Relaxed crystal structures

Li2ZnZrO4 (I-4m2), relaxed in r2SCAN:
{"group": "I-4m2", "cell": {"a": 4.22, "c": 8.915}, "sites": [["Zr", "2a", 0, 0, 0], ["Li", "2b", 0, 0, 0.5], ["Zn", "2c", 0, 0.5, 0.25], ["Li", "2d", 0, 0.5, 0.75], ["O", "4e", 0, 0, 0.2334], ["O", "4f", 0, 0.5, 0.0044]]}

Li2ZnZrO4 (Imm2), relaxed in r2SCAN:
{"group": "Imm2", "cell": {"a": 4.224, "b": 4.197, "c": 9.008}, "sites": [["Zr", "2a", 0, 0, 0], ["Li", "2a", 0, 0, 0.529], ["Zn", "2b", 0, 0.5, 0.2547], ["Li", "2b", 0, 0.5, 0.7531], ["O", "2a", 0, 0, 0.2289], ["O", "2a", 0, 0, 0.7659], ["O", "2b", 0, 0.5, 0.0062], ["O", "2b", 0, 0.5, 0.4959]]}

BaSrZn2O4 (Amm2), relaxed in r2SCAN:
{"group": "Amm2", "cell": {"a": 5.876, "b": 3.412, "c": 11.684}, "sites": [["Ba", "2a", 0, 0, 0.368], ["Sr", "2b", 0.5, 0, 0.6161], ["Zn", "2a", 0, 0, 0.1037], ["Zn", "2b", 0.5, 0, 0.8804], ["O", "4c", 0.2597, 0, -0.0023], ["O", "2a", 0, 0, 0.6884], ["O", "2b", 0.5, 0, 0.2895]]}

Sr2CdZnO4 (Cm), relaxed in r2SCAN:
{"group": "Cm", "cell": {"a": 11.663, "b": 3.402, "c": 5.943, "beta": 102.85}, "sites": [["Sr", "2a", 0.365, 0, 0.25], ["Sr", "2a", 0.5808, 0, 0.8652], ["Zn", "2a", 0.1026, 0, 0.3647], ["Cd", "2a", 0.8275, 0, 0.7247], ["O", "2a", -0.0212, 0, 0.0674], ["O", "2a", 0.9786, 0, 0.551], ["O", "2a", 0.6964, 0, 0.3514], ["O", "2a", 0.2393, 0, 0.8524]]}

Ba2CdZnO4 (Cm), relaxed in r2SCAN:
{"group": "Cm", "cell": {"a": 12.2, "b": 3.555, "c": 6.135, "beta": 93.78}, "sites": [["Ba", "2a", 0.365, 0, 0.25], ["Ba", "2a", 0.6059, 0, 0.7924], ["Zn", "2a", 0.1011, 0, 0.2899], ["Cd", "2a", 0.8678, 0, 0.7544], ["O", "2a", 0.9934, 0, 0.0326], ["O", "2a", 0.9877, 0, 0.5117], ["O", "2a", 0.6826, 0, 0.2952], ["O", "2a", 0.2724, 0, 0.8157]]}

ZnO (P63mc), relaxed in PBEsol:
{"group": "P6_3mc", "cell": {"a": 3.23, "c": 5.211}, "sites": [["Zn", "2b", "1/3", "2/3", 0], ["O", "2b", "1/3", "2/3", 0.3793]]}
